Relaxed structures from a DFT study of HCl adsorbed on amorphous SiO2 with 2.1 OSiMe3 and 2.1 OH per nm²

They can include metastable forms and reference structures, such as a clean host or a free molecule. Learned potentials proposed many of the starting structures, and made any amorphous part.

A slab (C9ClH37O60Si32), relaxed in r2SCAN+rVV10 with the first 34 atoms held:
139
Lattice="12.0481 0 0 -0.1842 12.0409 0 0 0 31" pbc="T T F"
H 6.495 8.504 5
H 1.397 2.37 5.221
H 5.891 4.253 5.189
H 11.44 11.547 5.236
O 0.269 11.591 5.618
O 0.771 2.226 5.933
O 8.161 3.645 6.092
H 10.633 4.226 6.212
Si 6.606 3.958 6.436
Si 6.571 8.685 6.449
Si 0.771 0.764 6.654
O 7.192 10.182 6.744
H 2.94 4.14 6.884
Si 9.444 3.98 7.027
O 5.941 2.668 7.147
O 7.549 7.546 7.092
O 5.076 8.57 7.086
O 2.237 0.405 7.21
O 6.488 5.182 7.481
O 9.145 0.083 7.704
O 11.695 0.874 7.784
O 9.067 5.368 7.81
O 3.884 10.753 7.875
O 9.703 2.679 7.951
Si 7.654 6.183 7.968
Si 7.948 10.878 8
Si 3.326 0.06 8.346
Si 10.2 1.178 8.301
Si 4.285 9.267 8.312
O 8.806 9.659 8.647
O 2.967 8.441 8.835
O 6.863 11.426 9.101
O 5.329 9.28 9.562
O 2.308 11.819 9.685
Si 3.014 4.296 8.331
O 3.025 5.893 8.45
O 4.474 1.162 8.661
Si 5.366 2.514 8.668
O 4.383 3.743 8.99
O 1.804 3.605 9.162
O 7.321 6.43 9.534
Si 2.854 7.016 9.568
O 6.533 2.62 9.809
O 10.333 1.089 9.907
Si 9.204 9.471 10.21
O 1.412 6.78 10.268
O 10.69 10.006 10.464
O 11.736 3.25 10.563
O 4.142 7.022 10.57
Si 1.303 3.316 10.68
O 9.003 7.964 10.724
Si 7.103 11.478 10.7
O 9.045 3.163 10.792
Si 10.457 2.345 10.937
Si 4.959 8.398 10.908
Si 7.606 2.435 11.014
Si 7.657 7.084 10.967
Si 2.011 0.293 11.139
O 7.927 0.853 11.083
O 8.186 10.361 11.099
O 1.979 1.927 11.219
O 0.32 11.83 11.36
O 6.405 7.997 11.5
O 1.685 4.58 11.652
Si 1.161 6.129 11.74
O 5.846 11.26 11.691
O 3.95 9.246 11.839
Si 11.416 10.607 11.777
O 7.934 6.032 12.154
O 11.692 6.177 12.309
O 0.255 9.371 12.316
O 2.758 11.622 12.267
O 10.722 1.819 12.434
O 7.121 2.784 12.527
O 1.944 7.189 12.709
O 10.313 11.232 12.814
Si 3.357 10.268 12.946
Si 1.149 8.48 13.339
Si 5.946 11.225 13.336
H 8.007 10.345 13.404
Si 10.294 0.682 13.497
Si 8.273 6.35 13.725
Si 7.349 1.836 13.847
O 9.72 7.081 13.79
O 7.144 10.235 13.825
O 6.217 0.693 13.865
O 8.749 1.015 13.874
Si 11.243 6.568 13.851
O 2.273 9.503 13.88
O 4.572 10.647 13.927
H 7.068 8.273 14.067
O 7.162 7.357 14.378
O 0.098 7.839 14.381
H 4.495 4.262 14.632
O 8.406 5.044 14.622
H 7.803 4.29 14.712
O 11.192 0.732 14.817
O 11.505 5.317 14.797
O 7.141 2.76 15.146
H 10.483 9.678 15.213
H 5.559 5.415 15.453
H 0.502 2.611 15.613
H 1.913 3.67 15.578
C 4.948 4.52 15.594
H 4.295 1.351 15.651
H 9.031 10.523 15.774
H 1.249 10.914 15.812
C 10.08 10.314 16.004
C 1.018 3.411 16.148
H 7.313 7.47 16.115
Si 11.057 11.882 16.236
Si 5.937 3.106 16.286
H 4.14 4.785 16.28
Si 11.967 4.899 16.338
C 4.873 1.604 16.541
H 1.76 6.554 16.523
H 1.558 0.424 16.646
C 0.799 11.537 16.589
H 5.462 0.726 16.816
H 9.822 3.779 16.805
H 10.084 9.725 16.925
H 1.342 3.022 17.118
C 0.867 6.309 17.102
H 0.258 7.213 17.17
H 9.448 1.172 17.282
C 10.415 4.553 17.295
H 9.798 5.454 17.343
H 4.169 1.797 17.355
Cl 7.473 7.527 17.419
H 0.915 11.011 17.54
C 10.46 0.873 17.57
H 7.469 4.457 17.663
H 11.031 1.78 17.77
C 6.828 3.591 17.835
H 1.188 6.045 18.113
H 7.446 2.778 18.221
H 10.623 4.231 18.318
H 10.387 0.307 18.502
H 6.108 3.864 18.611

A slab (C9ClH37O60Si32), relaxed in r2SCAN+rVV10 with the first 34 atoms held:
139
Lattice="12.0481 0 0 -0.1842 12.0409 0 0 0 31" pbc="T T F"
H 6.495 8.504 5
H 1.397 2.37 5.221
H 5.891 4.253 5.189
H 11.44 11.547 5.236
O 0.269 11.591 5.618
O 0.771 2.226 5.933
O 8.161 3.645 6.092
H 10.633 4.226 6.212
Si 6.606 3.958 6.436
Si 6.571 8.685 6.449
Si 0.771 0.764 6.654
O 7.192 10.182 6.744
H 2.94 4.14 6.884
Si 9.444 3.98 7.027
O 5.941 2.668 7.147
O 7.549 7.546 7.092
O 5.076 8.57 7.086
O 2.237 0.405 7.21
O 6.488 5.182 7.481
O 9.145 0.083 7.704
O 11.695 0.874 7.784
O 9.067 5.368 7.81
O 3.884 10.753 7.875
O 9.703 2.679 7.951
Si 7.654 6.183 7.968
Si 7.948 10.878 8
Si 3.326 0.06 8.346
Si 10.2 1.178 8.301
Si 4.285 9.267 8.312
O 8.806 9.659 8.647
O 2.967 8.441 8.835
O 6.863 11.426 9.101
O 5.329 9.28 9.562
O 2.308 11.819 9.685
Si 3.017 4.298 8.332
O 3.021 5.894 8.454
O 4.473 1.163 8.661
Si 5.365 2.514 8.666
O 4.387 3.746 8.99
O 1.81 3.604 9.164
O 7.325 6.428 9.534
Si 2.852 7.018 9.572
O 6.538 2.614 9.8
O 10.341 1.091 9.906
Si 9.207 9.473 10.209
O 1.41 6.779 10.275
O 10.688 10.018 10.467
O 11.741 3.257 10.562
O 4.14 7.024 10.573
Si 1.309 3.319 10.682
O 9.009 7.964 10.722
Si 7.106 11.479 10.699
O 9.05 3.166 10.783
Si 10.463 2.35 10.933
Si 4.962 8.398 10.91
Si 7.613 2.433 11.002
Si 7.663 7.084 10.967
Si 2.018 0.293 11.142
O 7.939 0.852 11.079
O 8.185 10.358 11.1
O 1.979 1.927 11.221
O 0.331 11.821 11.378
O 6.41 7.995 11.496
O 1.694 4.582 11.656
O 5.851 11.267 11.695
Si 1.168 6.13 11.752
O 3.96 9.249 11.846
Si 11.412 10.608 11.787
O 7.949 6.035 12.153
O 11.703 6.163 12.339
O 0.224 9.357 12.334
O 2.779 11.632 12.262
O 10.726 1.828 12.432
O 7.123 2.784 12.509
O 1.948 7.201 12.71
O 10.307 11.245 12.819
Si 3.365 10.274 12.949
Si 1.15 8.485 13.348
Si 5.953 11.231 13.339
H 8.009 10.351 13.363
Si 10.299 0.696 13.499
Si 8.284 6.36 13.726
Si 7.352 1.849 13.837
H 4.304 3.343 13.768
O 9.725 7.105 13.795
O 7.165 10.253 13.824
O 6.225 0.7 13.868
O 8.76 1.046 13.891
H 5.253 4.826 13.902
Si 11.244 6.574 13.871
O 2.258 9.532 13.87
O 4.579 10.659 13.931
H 7.155 8.303 14.119
O 7.159 7.361 14.362
O 0.115 7.833 14.402
C 4.665 4.099 14.471
O 8.437 5.044 14.603
H 7.852 4.277 14.712
O 11.204 0.746 14.816
O 11.471 5.33 14.838
H 3.8 4.636 14.867
O 7.109 2.79 15.123
H 5.573 7.307 15.178
H 10.541 9.679 15.206
H 0.473 2.647 15.691
Cl 4.406 7.516 15.733
H 4.448 1.163 15.829
Si 5.663 3.326 15.839
H 1.863 3.728 15.783
H 9.088 10.514 15.779
H 1.302 10.949 15.763
C 10.14 10.312 16
Si 11.106 11.889 16.226
C 0.931 3.446 16.278
Si 11.843 4.913 16.402
C 0.856 11.56 16.55
H 1.604 0.453 16.609
C 4.782 1.873 16.588
H 6.748 5.376 16.709
H 1.588 6.596 16.706
H 9.704 3.725 16.765
H 10.166 9.727 16.924
H 3.902 2.22 17.136
C 6.196 4.537 17.137
C 0.664 6.337 17.228
H 9.491 1.125 17.337
H 5.421 1.337 17.295
H 1.184 3.047 17.264
C 10.252 4.517 17.278
H 9.603 5.396 17.3
H 0.039 7.232 17.255
H 0.99 11.028 17.495
C 10.519 0.852 17.588
H 5.328 4.946 17.658
H 11.072 1.773 17.777
H 6.841 4.051 17.873
H 10.43 4.202 18.309
H 0.924 6.079 18.259
H 10.493 0.278 18.517

A slab (C9ClH37O60Si32), relaxed in r2SCAN+rVV10 with the first 34 atoms held:
139
Lattice="12.0481 0 0 -0.1842 12.0409 0 0 0 31" pbc="T T F"
H 6.495 8.504 5
H 1.397 2.37 5.221
H 5.891 4.253 5.189
H 11.44 11.547 5.236
O 0.269 11.591 5.618
O 0.771 2.226 5.933
O 8.161 3.645 6.092
H 10.633 4.226 6.212
Si 6.606 3.958 6.436
Si 6.571 8.685 6.449
Si 0.771 0.764 6.654
O 7.192 10.182 6.744
H 2.94 4.14 6.884
Si 9.444 3.98 7.027
O 5.941 2.668 7.147
O 7.549 7.546 7.092
O 5.076 8.57 7.086
O 2.237 0.405 7.21
O 6.488 5.182 7.481
O 9.145 0.083 7.704
O 11.695 0.874 7.784
O 9.067 5.368 7.81
O 3.884 10.753 7.875
O 9.703 2.679 7.951
Si 7.654 6.183 7.968
Si 7.948 10.878 8
Si 3.326 0.06 8.346
Si 10.2 1.178 8.301
Si 4.285 9.267 8.312
O 8.806 9.659 8.647
O 2.967 8.441 8.835
O 6.863 11.426 9.101
O 5.329 9.28 9.562
O 2.308 11.819 9.685
Si 3.014 4.295 8.331
O 3.021 5.892 8.45
O 4.474 1.162 8.661
Si 5.366 2.514 8.668
O 4.384 3.744 8.99
O 1.805 3.601 9.161
O 7.321 6.43 9.533
Si 2.854 7.016 9.567
O 6.533 2.618 9.808
O 10.333 1.089 9.907
Si 9.205 9.472 10.21
O 1.411 6.779 10.268
O 10.689 10.008 10.469
O 11.736 3.25 10.564
O 4.143 7.02 10.568
Si 1.304 3.314 10.679
O 9.004 7.963 10.723
Si 7.103 11.476 10.7
O 9.044 3.162 10.794
Si 10.457 2.345 10.938
Si 4.96 8.396 10.907
Si 7.605 2.434 11.015
Si 7.659 7.084 10.966
Si 2.012 0.29 11.14
O 7.926 0.852 11.085
O 8.186 10.36 11.099
O 1.978 1.924 11.221
O 0.322 11.826 11.366
O 6.406 7.996 11.499
O 1.69 4.578 11.65
Si 1.163 6.126 11.739
O 5.846 11.255 11.692
O 3.95 9.243 11.837
Si 11.413 10.607 11.784
O 7.938 6.032 12.151
O 11.696 6.169 12.314
O 0.244 9.368 12.33
O 2.761 11.62 12.268
O 10.722 1.82 12.435
O 7.117 2.783 12.525
O 1.945 7.188 12.707
O 10.309 11.237 12.819
Si 3.358 10.264 12.945
Si 1.148 8.475 13.342
Si 5.949 11.22 13.336
H 8.011 10.344 13.407
Si 10.293 0.688 13.503
Si 8.278 6.343 13.723
Si 7.343 1.838 13.849
O 9.725 7.073 13.794
O 7.148 10.233 13.827
O 6.218 0.687 13.864
O 8.749 1.027 13.883
Si 11.247 6.557 13.856
O 2.273 9.499 13.878
O 4.575 10.641 13.927
H 7.072 8.262 14.069
O 7.167 7.347 14.382
O 0.106 7.825 14.389
H 4.527 4.361 14.635
O 8.411 5.029 14.609
H 7.791 4.291 14.715
O 11.192 0.739 14.822
O 11.503 5.303 14.8
O 7.116 2.762 15.144
H 10.487 9.675 15.183
H 4.22 1.429 15.549
H 5.61 5.454 15.509
H 0.567 2.615 15.597
H 1.939 3.726 15.62
C 4.971 4.574 15.612
H 1.286 10.904 15.709
H 9.058 10.524 15.792
C 10.111 10.303 15.992
H 7.336 7.446 16.123
C 1.038 3.423 16.16
Si 11.105 11.861 16.221
Si 5.903 3.108 16.273
H 4.16 4.844 16.293
Si 11.926 4.865 16.347
C 4.781 1.639 16.461
C 0.856 11.508 16.51
H 1.615 0.394 16.575
H 1.641 6.591 16.638
H 5.327 0.733 16.733
H 9.813 3.648 16.721
H 10.135 9.702 16.905
H 1.35 3.028 17.131
C 10.358 4.438 17.241
C 0.739 6.293 17.177
H 0.088 7.168 17.241
H 4.06 1.843 17.258
H 9.706 5.314 17.28
H 9.544 1.129 17.38
Cl 7.515 7.481 17.424
H 0.998 10.96 17.445
C 10.568 0.824 17.609
H 7.44 4.371 17.726
H 11.15 1.726 17.801
C 6.782 3.51 17.853
H 7.385 2.669 18.204
H 1.032 6.02 18.194
H 10.544 4.109 18.267
H 10.542 0.236 18.53
H 6.062 3.757 18.637

A slab (C9ClH37O60Si32), relaxed in r2SCAN+rVV10 with the first 34 atoms held:
139
Lattice="12.0481 0 0 -0.1842 12.0409 0 0 0 31" pbc="T T F"
H 6.495 8.504 5
H 1.397 2.37 5.221
H 5.891 4.253 5.189
H 11.44 11.547 5.236
O 0.269 11.591 5.618
O 0.771 2.226 5.933
O 8.161 3.645 6.092
H 10.633 4.226 6.212
Si 6.606 3.958 6.436
Si 6.571 8.685 6.449
Si 0.771 0.764 6.654
O 7.192 10.182 6.744
H 2.94 4.14 6.884
Si 9.444 3.98 7.027
O 5.941 2.668 7.147
O 7.549 7.546 7.092
O 5.076 8.57 7.086
O 2.237 0.405 7.21
O 6.488 5.182 7.481
O 9.145 0.083 7.704
O 11.695 0.874 7.784
O 9.067 5.368 7.81
O 3.884 10.753 7.875
O 9.703 2.679 7.951
Si 7.654 6.183 7.968
Si 7.948 10.878 8
Si 3.326 0.06 8.346
Si 10.2 1.178 8.301
Si 4.285 9.267 8.312
O 8.806 9.659 8.647
O 2.967 8.441 8.835
O 6.863 11.426 9.101
O 5.329 9.28 9.562
O 2.308 11.819 9.685
Si 3.018 4.295 8.331
O 3.027 5.892 8.451
O 4.473 1.161 8.659
Si 5.366 2.511 8.666
O 4.387 3.742 8.992
O 1.808 3.602 9.161
O 7.316 6.438 9.527
Si 2.854 7.016 9.568
O 6.539 2.6 9.798
O 10.341 1.1 9.907
Si 9.201 9.469 10.211
O 1.41 6.775 10.266
O 10.675 10.027 10.482
O 11.737 3.263 10.563
O 4.14 7.022 10.572
Si 1.305 3.317 10.679
O 9.012 7.959 10.716
Si 7.105 11.478 10.7
O 9.038 3.164 10.808
Si 10.458 2.355 10.94
Si 4.969 8.39 10.908
Si 7.605 2.418 11.008
Si 7.668 7.076 10.963
Si 2.011 0.292 11.139
O 7.959 0.842 11.074
O 8.166 10.341 11.103
O 1.977 1.926 11.22
O 0.322 11.829 11.372
O 6.413 7.982 11.501
O 1.7 4.579 11.65
Si 1.167 6.125 11.741
O 5.851 11.296 11.705
O 3.971 9.249 11.843
Si 11.399 10.624 11.798
O 7.966 6.001 12.113
O 11.704 6.153 12.326
O 0.22 9.378 12.347
O 2.764 11.621 12.264
O 10.732 1.834 12.436
O 7.062 2.735 12.505
O 1.943 7.2 12.699
O 10.301 11.265 12.833
Si 3.362 10.267 12.943
Si 1.14 8.481 13.341
H 7.966 10.215 13.301
Si 5.96 11.201 13.345
Si 10.296 0.718 13.517
H 4.323 3.505 13.614
Si 8.311 6.237 13.701
H 5.323 4.956 13.78
O 9.717 7.055 13.787
O 7.146 10.196 13.81
O 8.762 1.094 13.913
Si 7.331 1.848 13.856
Si 11.244 6.553 13.861
O 2.271 9.503 13.87
O 4.57 10.652 13.933
O 6.25 0.648 13.951
H 7.014 8.008 14.249
C 4.691 4.25 14.326
O 8.596 4.84 14.419
O 7.136 7.07 14.439
O 0.109 7.82 14.39
H 7.94 4.204 14.741
H 3.827 4.81 14.693
O 11.205 0.776 14.829
O 11.504 5.315 14.827
O 7.037 2.799 15.127
H 10.694 9.671 15.2
H 1.405 11.069 15.619
H 0.573 2.679 15.716
Si 5.603 3.466 15.746
H 4.334 1.331 15.811
H 9.216 10.469 15.763
H 1.886 3.848 15.861
C 10.272 10.294 15.99
H 6.449 0.029 16.163
Si 11.194 11.895 16.216
C 0.96 3.499 16.325
Si 11.778 4.89 16.405
H 1.684 0.527 16.55
C 4.591 2.118 16.525
H 6.676 5.552 16.533
C 0.967 11.619 16.455
H 9.711 3.551 16.635
H 3.653 2.541 16.891
H 1.389 6.678 16.87
H 10.305 9.712 16.916
C 6.154 4.714 17
C 10.165 4.384 17.175
H 9.457 5.216 17.151
Cl 6.787 11.453 17.162
H 1.205 3.107 17.315
C 0.447 6.351 17.314
H 11.812 7.204 17.299
H 5.1 1.661 17.376
H 1.156 11.039 17.362
H 9.609 1.055 17.46
H 5.288 5.121 17.53
C 10.656 0.805 17.64
H 6.816 4.259 17.739
H 11.201 1.732 17.825
H 10.299 4.083 18.217
H 0.638 6.096 18.36
H 10.698 0.203 18.552

A slab (C9H36O60Si32), relaxed in r2SCAN+rVV10 with the first 34 atoms held:
137
Lattice="12.0481 0 0 -0.1842 12.0409 0 0 0 31" pbc="T T F"
H 6.495 8.504 5
H 1.397 2.37 5.221
H 5.891 4.253 5.189
H 11.44 11.547 5.236
O 0.269 11.591 5.618
O 0.771 2.226 5.933
O 8.161 3.645 6.092
H 10.633 4.226 6.212
Si 6.606 3.958 6.436
Si 6.571 8.685 6.449
Si 0.771 0.764 6.654
O 7.192 10.182 6.744
H 2.94 4.14 6.884
Si 9.444 3.98 7.027
O 5.941 2.668 7.147
O 7.549 7.546 7.092
O 5.076 8.57 7.086
O 2.237 0.405 7.21
O 6.488 5.182 7.481
O 9.145 0.083 7.704
O 11.695 0.874 7.784
O 9.067 5.368 7.81
O 3.884 10.753 7.875
O 9.703 2.679 7.951
Si 7.654 6.183 7.968
Si 7.948 10.878 8
Si 3.326 0.06 8.346
Si 10.2 1.178 8.301
Si 4.285 9.267 8.312
O 8.806 9.659 8.647
O 2.967 8.441 8.835
O 6.863 11.426 9.101
O 5.329 9.28 9.562
O 2.308 11.819 9.685
Si 3.016 4.297 8.331
O 3.025 5.893 8.453
O 4.473 1.161 8.66
Si 5.365 2.513 8.666
O 4.384 3.743 8.991
O 1.805 3.606 9.163
O 7.319 6.438 9.529
Si 2.857 7.017 9.57
O 6.537 2.612 9.798
O 10.338 1.093 9.907
Si 9.203 9.472 10.21
O 1.415 6.781 10.273
O 10.684 10.02 10.467
O 11.738 3.254 10.567
O 4.144 7.023 10.572
Si 1.306 3.318 10.681
O 9.011 7.963 10.721
Si 7.102 11.477 10.701
O 9.044 3.163 10.792
Si 10.457 2.349 10.938
Si 4.968 8.395 10.91
Si 7.606 2.43 11.005
Si 7.668 7.078 10.966
Si 2.011 0.295 11.138
O 7.938 0.849 11.078
O 8.178 10.353 11.103
O 1.983 1.929 11.22
O 0.319 11.838 11.363
O 6.413 7.986 11.505
O 1.693 4.581 11.655
Si 1.166 6.128 11.745
O 5.848 11.267 11.698
O 3.963 9.245 11.846
Si 11.41 10.619 11.78
O 7.966 6.004 12.12
O 11.698 6.17 12.319
O 0.249 9.379 12.316
O 2.759 11.621 12.263
O 10.721 1.824 12.435
O 7.095 2.771 12.507
O 1.942 7.194 12.714
O 10.309 11.245 12.82
Si 3.36 10.269 12.945
Si 1.144 8.488 13.336
H 7.962 10.252 13.331
Si 5.948 11.223 13.345
Si 10.285 0.695 13.5
Si 8.31 6.238 13.709
Si 7.334 1.844 13.838
H 4.287 3.453 13.774
O 9.715 7.058 13.797
O 7.14 10.238 13.838
O 6.211 0.692 13.881
O 8.745 1.048 13.888
H 5.267 4.916 13.945
Si 11.245 6.568 13.856
O 2.27 9.508 13.877
O 4.565 10.658 13.934
H 6.985 7.997 14.22
O 8.604 4.852 14.444
O 7.133 7.071 14.446
O 0.092 7.85 14.381
C 4.671 4.181 14.493
H 7.953 4.19 14.726
O 11.183 0.745 14.823
O 11.54 5.332 14.817
H 3.816 4.715 14.915
O 7.091 2.783 15.129
H 10.513 9.676 15.225
H 0.46 2.624 15.688
Si 5.671 3.374 15.84
H 1.88 3.665 15.756
H 9.057 10.52 15.769
H 1.267 10.938 15.765
H 4.431 1.232 15.869
C 10.105 10.316 16.009
Si 11.077 11.889 16.232
C 0.945 3.415 16.263
Si 11.894 4.91 16.378
H 1.581 0.435 16.622
C 4.766 1.951 16.619
H 6.733 5.463 16.621
C 0.825 11.547 16.557
H 1.671 6.564 16.671
H 9.742 3.759 16.761
H 10.115 9.739 16.938
C 6.245 4.61 17.098
H 3.884 2.314 17.154
C 0.748 6.319 17.202
H 0.138 7.224 17.232
H 9.473 1.141 17.343
H 5.397 1.422 17.336
H 1.195 3.019 17.251
C 10.296 4.557 17.259
H 9.658 5.444 17.259
H 0.955 11.007 17.498
C 10.5 0.861 17.593
H 5.397 4.992 17.671
H 11.059 1.779 17.778
H 6.951 4.16 17.801
H 1.013 6.057 18.23
H 10.465 4.262 18.298
H 10.472 0.291 18.525
